Relaxed structures from a DFT study of Ti on Mo's site beside a vacancy of S in free-standing monolayer 2H-MoS2

They can include metastable forms and reference structures, such as a clean host or a free molecule. Learned potentials proposed many of the starting structures, and made any amorphous part.

A slab (Mo35S71Ti, charge +2), relaxed in r2SCAN+rVV10:
107
Lattice="19.0338 0 0 -9.5169 16.4837 0 0 0 19" pbc="T T F"
S 3.223 1.868 7.92
S 15.811 1.868 7.922
S -1.641 4.616 7.941
S 1.642 4.617 7.94
S -7.869 15.481 7.878
S 7.869 15.481 7.879
S 6.366 1.847 7.982
S 9.517 1.841 7.995
S 12.668 1.847 7.982
S 4.783 4.602 7.998
S 7.939 4.591 8.005
S 11.095 4.591 8.006
S 14.251 4.602 7.999
S -3.186 7.337 7.993
S 0 7.319 7.988
S 3.186 7.337 7.993
S 6.352 7.329 8.007
S 9.517 7.327 8.013
S 12.682 7.329 8.007
S -4.75 10.057 7.995
S -1.583 10.062 7.989
S 1.584 10.063 7.99
S 4.751 10.057 7.996
S 7.93 10.057 7.998
S 11.104 10.057 7.998
S -6.305 12.77 7.967
S -3.155 12.805 7.978
S 0.001 12.812 7.983
S 3.156 12.806 7.979
S 6.306 12.77 7.968
S 9.517 12.794 7.974
S -4.723 15.564 7.96
S -1.573 15.567 7.978
S 1.574 15.567 7.979
S 4.724 15.564 7.961
S 0 1.816 8.26
Ti 9.517 16.295 9.341
Mo 3.178 0.02 9.461
Mo 6.359 0.005 9.525
Mo 9.517 0 9.541
Mo 12.675 0.005 9.526
Mo 15.857 0.02 9.462
Mo 1.67 2.821 9.467
Mo 4.773 2.752 9.534
Mo 14.261 2.752 9.535
Mo 17.364 2.821 9.468
Mo 0 5.462 9.515
Mo -1.589 8.234 9.545
Mo 1.59 8.234 9.545
Mo -3.163 10.982 9.544
Mo 0 10.983 9.542
Mo 3.164 10.982 9.545
Mo 6.338 10.97 9.547
Mo 9.517 10.991 9.543
Mo 12.697 10.97 9.546
Mo -7.881 13.705 9.496
Mo -4.746 13.729 9.519
Mo -1.583 13.732 9.535
Mo 1.584 13.732 9.535
Mo 4.747 13.73 9.52
Mo 7.881 13.705 9.497
Mo 7.935 2.753 9.553
Mo 11.099 2.753 9.553
Mo -3.183 5.516 9.553
Mo 3.183 5.516 9.553
Mo 6.356 5.502 9.564
Mo 9.517 5.499 9.567
Mo 12.678 5.502 9.564
Mo -4.759 8.242 9.56
Mo 4.76 8.242 9.561
Mo 7.929 8.242 9.566
Mo 11.105 8.242 9.565
S 3.138 1.831 11.041
S 15.896 1.831 11.042
S -7.945 15.592 10.987
S -4.775 15.584 11.046
S 4.775 15.584 11.047
S 7.946 15.593 10.989
S 6.347 1.825 11.091
S 9.517 1.827 11.105
S 12.687 1.826 11.092
S -1.578 4.556 11.073
S 1.579 4.555 11.073
S 4.764 4.578 11.098
S 7.934 4.577 11.12
S 11.1 4.577 11.12
S 14.27 4.578 11.099
S -3.17 7.334 11.112
S 0 7.295 11.085
S 3.17 7.333 11.112
S 6.345 7.331 11.122
S 9.517 7.33 11.121
S 12.689 7.331 11.121
S -4.749 10.076 11.108
S -1.58 10.067 11.101
S 1.58 10.067 11.101
S 4.749 10.075 11.108
S 7.932 10.082 11.108
S 11.102 10.082 11.107
S -6.327 12.818 11.077
S -3.168 12.823 11.089
S 0 12.818 11.093
S 3.169 12.823 11.09
S 6.328 12.818 11.078
S 9.517 12.849 11.053
S -1.588 15.565 11.09
S 1.588 15.565 11.091

A slab (Mo35S71Ti, charge +2, net moment 2 μB), relaxed in r2SCAN+rVV10:
107
Lattice="19.0338 0 0 -9.5169 16.4837 0 0 0 19" pbc="T T F"
S 3.215 1.864 7.94
S 15.817 1.863 7.941
S -7.849 15.481 7.859
S 7.847 15.482 7.861
S 6.367 1.849 7.991
S 9.517 1.84 8.007
S 12.666 1.849 7.993
S -1.64 4.625 7.959
S 1.638 4.624 7.959
S 4.781 4.601 8.012
S 7.937 4.591 8.019
S 11.096 4.591 8.02
S 14.252 4.601 8.014
S -3.186 7.34 8.013
S -0.001 7.323 8.009
S 3.184 7.34 8.012
S 6.352 7.33 8.022
S 9.516 7.323 8.023
S 12.681 7.329 8.023
S -4.751 10.058 8.009
S -1.586 10.067 8.009
S 1.585 10.068 8.009
S 4.75 10.058 8.008
S 7.925 10.053 8.008
S 11.108 10.052 8.009
S -6.318 12.772 7.979
S -3.158 12.807 7.994
S -0.001 12.812 8.001
S 3.157 12.808 7.994
S 6.316 12.773 7.98
S 9.516 12.773 7.968
S -4.716 15.557 7.967
S -1.575 15.567 7.995
S 1.574 15.568 7.995
S 4.715 15.557 7.968
S -0.002 1.804 8.279
Ti 9.518 16.241 9.313
Mo 3.189 0.01 9.471
Mo 6.354 0.011 9.539
Mo 12.679 0.011 9.541
Mo 15.843 0.009 9.473
Mo 4.771 2.749 9.546
Mo 14.262 2.749 9.548
Mo 1.662 2.839 9.487
Mo 17.371 2.841 9.487
Mo 0 5.464 9.538
Mo -7.916 13.709 9.501
Mo -4.753 13.729 9.534
Mo 4.751 13.729 9.535
Mo 7.915 13.709 9.501
Mo 9.516 0.001 9.558
Mo 7.937 2.753 9.566
Mo 11.096 2.753 9.567
Mo -3.186 5.515 9.572
Mo 3.185 5.515 9.571
Mo 6.352 5.503 9.579
Mo 9.516 5.497 9.582
Mo 12.681 5.503 9.58
Mo -1.59 8.239 9.566
Mo 1.588 8.239 9.566
Mo 4.76 8.243 9.577
Mo 7.934 8.24 9.579
Mo 11.098 8.24 9.58
Mo 14.272 8.243 9.578
Mo -6.335 10.972 9.56
Mo -3.171 10.987 9.564
Mo -0.001 10.984 9.563
Mo 3.17 10.986 9.564
Mo 6.333 10.972 9.56
Mo 9.516 10.979 9.553
Mo -1.583 13.735 9.554
Mo 1.582 13.735 9.554
S -7.951 15.608 10.996
S 7.95 15.607 10.996
S 3.132 1.832 11.056
S 6.345 1.829 11.108
S 9.516 1.827 11.123
S 12.687 1.829 11.11
S 15.902 1.832 11.058
S -1.58 4.565 11.105
S 1.579 4.564 11.103
S 4.765 4.575 11.117
S 7.932 4.577 11.135
S 11.1 4.577 11.136
S 14.267 4.575 11.119
S -3.173 7.335 11.133
S 0 7.3 11.107
S 3.172 7.335 11.132
S 6.348 7.332 11.138
S 9.516 7.327 11.141
S 12.685 7.332 11.139
S -4.754 10.078 11.129
S -1.585 10.072 11.122
S 1.584 10.072 11.122
S 4.753 10.077 11.129
S 7.93 10.08 11.123
S 11.103 10.08 11.123
S -6.348 12.825 11.088
S -3.175 12.828 11.109
S -0.001 12.821 11.115
S 3.174 12.828 11.11
S 6.347 12.824 11.089
S 9.516 12.834 11.074
S -4.774 15.582 11.064
S -1.592 15.57 11.108
S 1.59 15.569 11.109
S 4.773 15.581 11.066

A slab (Mo35S71Ti), relaxed in r2SCAN+rVV10:
107
Lattice="19.0338 0 0 -9.5169 16.4837 0 0 0 19" pbc="T T F"
S 3.22 1.858 7.925
S 15.814 1.858 7.924
S -1.636 4.615 7.94
S 1.635 4.614 7.94
S -7.867 15.477 7.869
S 7.867 15.478 7.869
S 6.365 1.844 7.984
S 9.517 1.838 8.001
S 12.669 1.844 7.983
S 4.778 4.6 8.003
S 7.936 4.589 8.012
S 11.097 4.589 8.012
S 14.255 4.6 8.002
S -3.184 7.339 7.999
S 0 7.326 7.99
S 3.183 7.339 8
S 6.35 7.331 8.015
S 9.516 7.328 8.02
S 12.683 7.331 8.015
S -4.752 10.061 8.004
S -1.585 10.068 7.997
S 1.584 10.068 7.997
S 4.752 10.061 8.004
S 7.928 10.06 8.007
S 11.105 10.061 8.007
S -6.316 12.777 7.972
S -3.161 12.808 7.987
S 0 12.813 7.993
S 3.16 12.808 7.987
S 6.316 12.777 7.972
S 9.517 12.789 7.978
S -4.728 15.559 7.961
S -1.576 15.565 7.986
S 1.576 15.565 7.985
S 4.727 15.559 7.961
S 0 1.794 8.266
Ti 9.517 16.264 9.345
Mo 3.179 0.025 9.465
Mo 6.352 0.004 9.531
Mo 9.517 -0.001 9.549
Mo 12.681 0.004 9.531
Mo 15.854 0.025 9.465
Mo 1.657 2.819 9.463
Mo 4.771 2.751 9.534
Mo 14.262 2.751 9.534
Mo 17.376 2.82 9.462
Mo 0 5.465 9.517
Mo -7.899 13.708 9.506
Mo -4.754 13.728 9.529
Mo -1.585 13.735 9.546
Mo 1.584 13.735 9.546
Mo 4.753 13.728 9.529
Mo 7.899 13.709 9.506
Mo 7.933 2.751 9.558
Mo 11.1 2.751 9.558
Mo -3.177 5.512 9.555
Mo 3.176 5.512 9.555
Mo 6.351 5.501 9.569
Mo 9.517 5.497 9.574
Mo 12.683 5.501 9.569
Mo -4.758 8.242 9.568
Mo -1.589 8.236 9.552
Mo 1.588 8.236 9.552
Mo 4.757 8.242 9.568
Mo 7.93 8.243 9.574
Mo 11.103 8.243 9.574
Mo -6.334 10.979 9.556
Mo -3.167 10.985 9.555
Mo 0 10.983 9.553
Mo 3.167 10.985 9.555
Mo 6.334 10.979 9.557
Mo 9.517 10.983 9.553
S 3.132 1.833 11.049
S 15.902 1.833 11.049
S -7.947 15.599 11.006
S 7.946 15.6 11.006
S 6.34 1.826 11.1
S 9.517 1.826 11.112
S 12.694 1.826 11.099
S -1.572 4.552 11.085
S 1.571 4.552 11.085
S 4.758 4.574 11.107
S 7.931 4.575 11.125
S 11.103 4.575 11.125
S 14.276 4.574 11.106
S -3.168 7.327 11.12
S 0 7.293 11.089
S 3.167 7.328 11.12
S 6.343 7.329 11.129
S 9.517 7.329 11.131
S 12.69 7.329 11.129
S -4.751 10.076 11.119
S -1.582 10.067 11.111
S 1.582 10.067 11.111
S 4.751 10.076 11.119
S 7.93 10.083 11.119
S 11.103 10.083 11.119
S -6.338 12.824 11.093
S -3.174 12.827 11.1
S 0 12.821 11.104
S 3.174 12.827 11.1
S 6.338 12.825 11.093
S 9.517 12.845 11.071
S -4.783 15.587 11.055
S -1.592 15.568 11.099
S 1.592 15.568 11.099
S 4.783 15.587 11.055

A slab (Mo35S71Ti, net moment 2 μB), relaxed in r2SCAN+rVV10:
107
Lattice="19.0338 0 0 -9.5169 16.4837 0 0 0 19" pbc="T T F"
S 3.194 1.858 7.909
S 15.841 1.857 7.909
S -1.617 4.594 7.908
S 1.618 4.593 7.908
S -7.901 15.52 7.902
S 7.902 15.521 7.904
S -4.735 15.566 7.95
S 0.001 1.838 7.99
S 6.354 1.84 7.967
S 9.517 1.837 7.979
S 12.68 1.84 7.967
S 4.77 4.589 7.971
S 7.934 4.584 7.983
S 11.1 4.584 7.983
S 14.264 4.589 7.971
S -3.18 7.33 7.965
S 0 7.33 7.953
S 3.18 7.33 7.966
S 6.349 7.327 7.982
S 9.517 7.327 7.988
S 12.685 7.327 7.982
S -4.753 10.064 7.974
S -1.585 10.071 7.966
S 1.586 10.071 7.966
S 4.753 10.064 7.975
S 7.93 10.067 7.979
S 11.104 10.067 7.978
S -6.316 12.792 7.956
S -3.16 12.813 7.964
S 0 12.817 7.968
S 3.161 12.813 7.965
S 6.316 12.792 7.957
S 9.517 12.815 7.968
S -1.578 15.568 7.966
S 1.578 15.568 7.966
S 4.735 15.565 7.951
Mo -1.601 2.783 9.432
Mo 1.602 2.782 9.433
Ti 9.52 16.442 9.384
Mo 3.173 0.024 9.466
Mo 6.351 0.002 9.515
Mo 9.517 0 9.528
Mo 12.683 0.003 9.516
Mo 15.862 0.023 9.466
Mo 11.105 2.75 9.534
Mo 14.281 2.75 9.513
Mo 4.754 2.75 9.513
Mo 7.93 2.75 9.534
Mo -3.169 5.498 9.517
Mo 0 5.468 9.477
Mo 3.169 5.498 9.518
Mo 6.346 5.497 9.537
Mo 9.517 5.496 9.543
Mo 12.688 5.497 9.537
Mo -4.755 8.238 9.533
Mo -1.586 8.235 9.517
Mo 1.587 8.235 9.518
Mo 4.755 8.238 9.534
Mo 7.929 8.244 9.541
Mo 11.105 8.243 9.541
Mo -6.337 10.981 9.529
Mo -3.166 10.985 9.526
Mo 0 10.984 9.523
Mo 3.166 10.985 9.526
Mo 6.337 10.981 9.529
Mo 9.517 10.993 9.528
Mo -7.89 13.72 9.498
Mo -4.749 13.733 9.512
Mo -1.583 13.735 9.523
Mo 1.583 13.735 9.523
Mo 4.749 13.733 9.513
Mo 7.89 13.723 9.499
S 3.107 1.837 11.026
S 15.929 1.837 11.026
S -1.556 4.537 11.038
S 1.557 4.537 11.038
S -7.95 15.607 10.994
S -4.775 15.585 11.047
S 4.775 15.585 11.048
S 7.951 15.606 10.994
S 6.332 1.829 11.077
S 9.517 1.829 11.088
S 12.702 1.829 11.077
S 4.749 4.575 11.077
S 7.928 4.577 11.096
S 11.106 4.577 11.095
S 14.286 4.575 11.077
S -3.162 7.319 11.081
S 0 7.293 11.055
S 3.162 7.319 11.082
S 6.34 7.327 11.095
S 9.517 7.329 11.098
S 12.694 7.327 11.095
S -4.749 10.071 11.086
S -1.581 10.064 11.079
S 1.581 10.064 11.079
S 4.75 10.071 11.087
S 7.93 10.082 11.09
S 11.104 10.082 11.089
S -6.329 12.822 11.073
S -3.169 12.823 11.077
S 0 12.817 11.079
S 3.169 12.823 11.078
S 6.329 12.822 11.073
S 9.517 12.849 11.053
S -1.589 15.567 11.079
S 1.589 15.567 11.08

A slab (Mo35S71Ti, net moment 4 μB), relaxed in r2SCAN+rVV10:
107
Lattice="19.0338 0 0 -9.5169 16.4837 0 0 0 19" pbc="T T F"
S 3.228 1.819 7.893
S 15.805 1.819 7.893
S -1.606 4.659 7.89
S 1.605 4.659 7.891
S -7.887 15.522 7.902
S 7.883 15.522 7.9
S -0.001 1.839 8.021
S 6.371 1.832 7.964
S 9.517 1.832 7.983
S 12.662 1.832 7.964
S 4.775 4.592 7.965
S 7.937 4.584 7.987
S 11.095 4.584 7.987
S 14.257 4.592 7.963
S 6.349 7.333 7.991
S 9.516 7.328 7.997
S 12.682 7.333 7.991
S -3.184 7.354 7.973
S -0.001 7.357 7.969
S 3.183 7.354 7.973
S -4.757 10.073 7.991
S -1.587 10.083 7.988
S 1.585 10.083 7.989
S 4.755 10.073 7.992
S 7.928 10.066 7.995
S 11.104 10.067 7.995
S -6.333 12.795 7.976
S -3.162 12.81 7.984
S -0.001 12.817 7.99
S 3.16 12.81 7.985
S 6.331 12.794 7.977
S 9.516 12.798 7.968
S -4.717 15.543 7.956
S 4.715 15.543 7.957
S -1.574 15.561 7.981
S 1.573 15.561 7.981
Mo 1.667 2.82 9.384
Mo 17.366 2.82 9.384
Ti 9.514 16.396 9.384
Mo 6.355 0.003 9.525
Mo 9.516 0 9.541
Mo 12.678 0.003 9.525
Mo 4.764 2.738 9.501
Mo 7.933 2.747 9.538
Mo 11.099 2.747 9.538
Mo 14.268 2.74 9.501
Mo -3.176 5.509 9.507
Mo -0.001 5.497 9.488
Mo 3.174 5.51 9.507
Mo 6.345 5.496 9.537
Mo 9.516 5.496 9.549
Mo 12.686 5.497 9.537
Mo -4.76 8.245 9.546
Mo -1.589 8.249 9.535
Mo 1.588 8.249 9.535
Mo 4.759 8.245 9.546
Mo -6.339 10.983 9.547
Mo -3.171 10.989 9.549
Mo -0.001 10.99 9.548
Mo 3.17 10.989 9.549
Mo 6.338 10.983 9.548
Mo 9.516 10.989 9.545
Mo -4.751 13.729 9.53
Mo -1.584 13.735 9.544
Mo 1.582 13.735 9.544
Mo 4.75 13.729 9.53
Mo 7.929 13.723 9.511
Mo 11.104 13.724 9.511
Mo -6.315 16.47 9.476
Mo 6.314 16.471 9.476
Mo 7.931 8.241 9.553
Mo 11.101 8.241 9.553
S 3.116 1.828 11.017
S 15.916 1.829 11.017
S -1.571 4.541 11.029
S 1.57 4.542 11.029
S -7.943 15.621 11.01
S 7.943 15.62 11.011
S 6.333 1.833 11.081
S 9.516 1.832 11.097
S 12.7 1.834 11.08
S 4.744 4.568 11.066
S 7.926 4.576 11.098
S 11.107 4.576 11.098
S 14.287 4.569 11.066
S -3.168 7.318 11.088
S -0.001 7.309 11.072
S 3.167 7.318 11.089
S 6.341 7.321 11.103
S 9.516 7.324 11.11
S 12.691 7.321 11.103
S -4.756 10.072 11.107
S -1.586 10.069 11.103
S 1.584 10.069 11.103
S 4.755 10.072 11.107
S 7.93 10.076 11.105
S 11.103 10.077 11.105
S -6.349 12.828 11.085
S -3.174 12.823 11.1
S -0.001 12.822 11.104
S 3.172 12.823 11.1
S 6.348 12.828 11.085
S 9.516 12.836 11.081
S -4.759 15.573 11.067
S -1.589 15.572 11.094
S 1.587 15.572 11.094
S 4.758 15.573 11.066

A slab (Mo35S71Ti, charge +1, net moment 1 μB), relaxed in r2SCAN+rVV10:
107
Lattice="19.0338 0 0 -9.5169 16.4837 0 0 0 19" pbc="T T F"
S 3.22 1.867 7.945
S 15.817 1.855 7.932
S -1.636 4.634 7.948
S -7.854 15.475 7.859
S 7.855 15.484 7.876
S 6.366 1.846 7.993
S 9.515 1.839 8.008
S 12.666 1.847 7.989
S 1.639 4.608 7.96
S 4.78 4.601 8.015
S 7.937 4.591 8.02
S 11.096 4.59 8.019
S 14.253 4.601 8.009
S -3.186 7.343 8.012
S 0.002 7.324 8.006
S 3.184 7.336 8.011
S 6.351 7.329 8.023
S 9.516 7.325 8.025
S 12.682 7.331 8.023
S -4.753 10.062 8.012
S -1.586 10.068 8.009
S 1.584 10.066 8.008
S 4.751 10.057 8.009
S 7.927 10.055 8.01
S 11.108 10.055 8.013
S -6.317 12.776 7.984
S -3.162 12.809 7.999
S -0.002 12.812 8.002
S 3.158 12.805 7.992
S 6.318 12.773 7.976
S 9.521 12.778 7.974
S -4.727 15.562 7.972
S -1.578 15.566 7.995
S 1.572 15.565 7.994
S 4.714 15.553 7.964
S -0.002 1.8 8.281
Ti 9.559 16.248 9.331
Mo 3.18 0.027 9.477
Mo 6.352 0.005 9.543
Mo 12.678 0.009 9.537
Mo 15.841 0.001 9.47
Mo 14.266 2.748 9.54
Mo 1.662 2.819 9.495
Mo 4.779 2.753 9.55
Mo 17.369 2.848 9.466
Mo 0.004 5.464 9.534
Mo -4.754 13.733 9.54
Mo 4.752 13.726 9.533
Mo 7.909 13.714 9.505
Mo 11.12 13.701 9.51
Mo 9.516 0.001 9.557
Mo 7.935 2.753 9.567
Mo 11.098 2.75 9.565
Mo -3.184 5.513 9.566
Mo 3.179 5.513 9.572
Mo 6.353 5.502 9.58
Mo 9.517 5.497 9.582
Mo 12.682 5.502 9.577
Mo -4.761 8.244 9.579
Mo -1.589 8.239 9.566
Mo 1.591 8.236 9.565
Mo 4.759 8.241 9.577
Mo 7.932 8.242 9.581
Mo 11.101 8.24 9.582
Mo -6.336 10.977 9.566
Mo -3.17 10.985 9.566
Mo 0 10.984 9.564
Mo 3.169 10.985 9.563
Mo 6.334 10.973 9.56
Mo 9.517 10.98 9.557
Mo -1.585 13.736 9.556
Mo 1.583 13.733 9.554
S 15.909 1.83 11.048
S -7.953 15.607 11.018
S 7.943 15.6 10.994
S 3.145 1.834 11.067
S 6.347 1.827 11.112
S 9.517 1.827 11.122
S 12.693 1.829 11.107
S -1.576 4.562 11.099
S 1.579 4.558 11.105
S 4.765 4.576 11.12
S 7.934 4.577 11.136
S 11.103 4.575 11.134
S 14.272 4.572 11.115
S -3.172 7.331 11.131
S 0.001 7.297 11.104
S 3.171 7.332 11.133
S 6.346 7.331 11.139
S 9.516 7.327 11.141
S 12.687 7.329 11.139
S -4.753 10.077 11.132
S -1.583 10.07 11.123
S 1.584 10.069 11.121
S 4.753 10.076 11.128
S 7.929 10.081 11.125
S 11.102 10.08 11.127
S -6.345 12.826 11.098
S -3.175 12.829 11.111
S 0 12.821 11.115
S 3.175 12.826 11.109
S 6.344 12.823 11.092
S 9.518 12.837 11.078
S -4.781 15.588 11.069
S -1.591 15.57 11.11
S 1.591 15.569 11.106
S 4.771 15.579 11.064

A slab (Mo35S71Ti, charge +1, net moment 3 μB), relaxed in r2SCAN+rVV10:
107
Lattice="19.0338 0 0 -9.5169 16.4837 0 0 0 19" pbc="T T F"
S 3.185 1.853 7.934
S 15.847 1.854 7.936
S -1.619 4.61 7.926
S 1.617 4.609 7.925
S -7.883 15.521 7.892
S 7.881 15.522 7.893
S -0.002 1.835 8.035
S 6.353 1.842 7.978
S 9.517 1.837 7.989
S 12.68 1.843 7.98
S 4.769 4.588 7.984
S 7.933 4.584 7.992
S 11.1 4.584 7.994
S 14.263 4.588 7.986
S -3.182 7.334 7.982
S -0.001 7.334 7.973
S 3.18 7.334 7.981
S 6.348 7.327 7.99
S 9.516 7.323 7.993
S 12.685 7.327 7.992
S -4.754 10.065 7.984
S -1.587 10.074 7.982
S 1.586 10.074 7.981
S 4.753 10.065 7.983
S 7.927 10.062 7.985
S 11.106 10.062 7.985
S -6.329 12.793 7.97
S -3.163 12.814 7.977
S -0.001 12.818 7.981
S 3.162 12.814 7.978
S 6.328 12.794 7.97
S 9.516 12.795 7.959
S -4.728 15.559 7.961
S -1.579 15.569 7.981
S 1.578 15.569 7.981
S 4.726 15.56 7.962
Ti 9.517 16.375 9.366
Mo 3.184 0 9.481
Mo 6.349 0.008 9.529
Mo 9.516 0.002 9.541
Mo 12.684 0.008 9.531
Mo 15.847 0.001 9.483
Mo 4.752 2.747 9.528
Mo 7.93 2.75 9.545
Mo 14.28 2.748 9.53
Mo -1.603 2.821 9.461
Mo 1.601 2.819 9.459
Mo 11.102 2.75 9.546
Mo -3.174 5.502 9.537
Mo -0.001 5.474 9.501
Mo 3.172 5.501 9.536
Mo 6.345 5.498 9.547
Mo 12.687 5.499 9.549
Mo -4.759 8.241 9.546
Mo -1.589 8.24 9.535
Mo 1.587 8.24 9.534
Mo 4.757 8.241 9.545
Mo 7.931 8.24 9.548
Mo 11.101 8.24 9.549
Mo -6.338 10.979 9.538
Mo -3.172 10.987 9.54
Mo -0.001 10.987 9.538
Mo 3.171 10.987 9.54
Mo 6.337 10.979 9.538
Mo 9.516 10.986 9.534
Mo -4.754 13.733 9.525
Mo -1.585 13.736 9.537
Mo 1.583 13.736 9.538
Mo 4.753 13.733 9.525
Mo 7.926 13.722 9.503
Mo 11.106 13.723 9.502
Mo 9.516 5.496 9.552
S 3.102 1.835 11.036
S 15.931 1.836 11.038
S -7.952 15.613 11.006
S 7.951 15.612 11.007
S 6.334 1.832 11.091
S 9.516 1.831 11.102
S 12.698 1.832 11.093
S -1.561 4.558 11.07
S 1.56 4.557 11.069
S 4.753 4.575 11.09
S 7.928 4.579 11.106
S 11.103 4.579 11.107
S 14.279 4.576 11.093
S -3.168 7.327 11.098
S 0 7.305 11.075
S 3.167 7.326 11.096
S 6.343 7.328 11.105
S 9.516 7.327 11.108
S 12.688 7.329 11.107
S -4.755 10.074 11.101
S -1.585 10.07 11.095
S 1.584 10.069 11.094
S 4.754 10.073 11.101
S 7.929 10.077 11.097
S 11.103 10.077 11.098
S -6.349 12.825 11.076
S -3.174 12.823 11.092
S -0.001 12.819 11.095
S 3.173 12.823 11.092
S 6.348 12.824 11.077
S 9.516 12.832 11.071
S -4.768 15.577 11.066
S -1.59 15.569 11.093
S 1.588 15.569 11.093
S 4.766 15.577 11.067

A slab (Mo35S71Ti, charge +1, net moment 5 μB), relaxed in r2SCAN+rVV10:
107
Lattice="19.0338 0 0 -9.5169 16.4837 0 0 0 19" pbc="T T F"
S 3.242 1.809 7.889
S 15.79 1.81 7.89
S -1.599 4.658 7.893
S 1.598 4.658 7.893
S -7.889 15.523 7.917
S 7.888 15.523 7.917
S -0.001 1.841 8.044
S 6.372 1.832 7.968
S 9.516 1.832 7.983
S 12.661 1.832 7.968
S 4.779 4.593 7.962
S 7.94 4.583 7.986
S 11.093 4.583 7.986
S 14.253 4.593 7.962
S 6.35 7.333 7.989
S 9.516 7.33 7.994
S 12.682 7.333 7.989
S -3.189 7.35 7.971
S -0.001 7.366 7.963
S 3.187 7.35 7.971
S -4.758 10.075 7.988
S -1.587 10.082 7.986
S 1.585 10.082 7.986
S 4.757 10.075 7.988
S 7.93 10.068 7.994
S 11.102 10.068 7.995
S -6.332 12.796 7.979
S -3.163 12.81 7.986
S -0.001 12.819 7.987
S 3.161 12.81 7.985
S 6.33 12.796 7.979
S 9.516 12.804 7.976
S -4.716 15.545 7.961
S 4.714 15.545 7.96
S -1.573 15.561 7.982
S 1.572 15.561 7.982
Mo 1.701 2.806 9.38
Mo 17.332 2.805 9.38
Ti 9.516 16.395 9.41
Mo 6.358 0.001 9.528
Mo 9.516 0.002 9.543
Mo 12.674 0.001 9.528
Mo 4.767 2.745 9.505
Mo 7.935 2.747 9.54
Mo 11.097 2.747 9.54
Mo 14.266 2.745 9.505
Mo -3.173 5.503 9.505
Mo -0.001 5.518 9.487
Mo 3.172 5.503 9.505
Mo 6.349 5.495 9.537
Mo 9.516 5.5 9.548
Mo 12.683 5.495 9.537
Mo -4.761 8.249 9.544
Mo -1.593 8.245 9.532
Mo 1.591 8.245 9.532
Mo 4.76 8.249 9.544
Mo -6.341 10.982 9.548
Mo -3.171 10.986 9.548
Mo -0.001 10.992 9.546
Mo 3.169 10.986 9.548
Mo 6.339 10.982 9.548
Mo 9.516 10.992 9.547
Mo -7.922 13.722 9.521
Mo -4.751 13.731 9.534
Mo -1.584 13.733 9.545
Mo 1.582 13.733 9.545
Mo 4.749 13.731 9.533
Mo 7.921 13.722 9.521
Mo -6.312 16.47 9.487
Mo 6.31 16.47 9.486
Mo 7.931 8.24 9.552
Mo 11.101 8.24 9.552
S 3.126 1.825 11.03
S 15.906 1.825 11.03
S -1.565 4.537 11.025
S 1.564 4.537 11.025
S -7.938 15.615 11.027
S 7.937 15.614 11.026
S 6.335 1.835 11.083
S 9.516 1.833 11.101
S 12.697 1.835 11.083
S 4.748 4.573 11.069
S 7.929 4.578 11.1
S 11.103 4.578 11.1
S 14.284 4.573 11.069
S -3.172 7.314 11.086
S -0.001 7.32 11.074
S 3.17 7.314 11.086
S 6.341 7.322 11.102
S 9.516 7.326 11.111
S 12.691 7.322 11.102
S -4.756 10.072 11.108
S -1.585 10.067 11.101
S 1.584 10.067 11.101
S 4.755 10.072 11.108
S 7.93 10.074 11.107
S 11.102 10.074 11.107
S -6.344 12.824 11.091
S -3.172 12.82 11.101
S -0.001 12.82 11.105
S 3.171 12.82 11.101
S 6.342 12.824 11.091
S 9.516 12.836 11.085
S -4.753 15.571 11.074
S -1.586 15.569 11.098
S 1.585 15.569 11.098
S 4.751 15.571 11.074
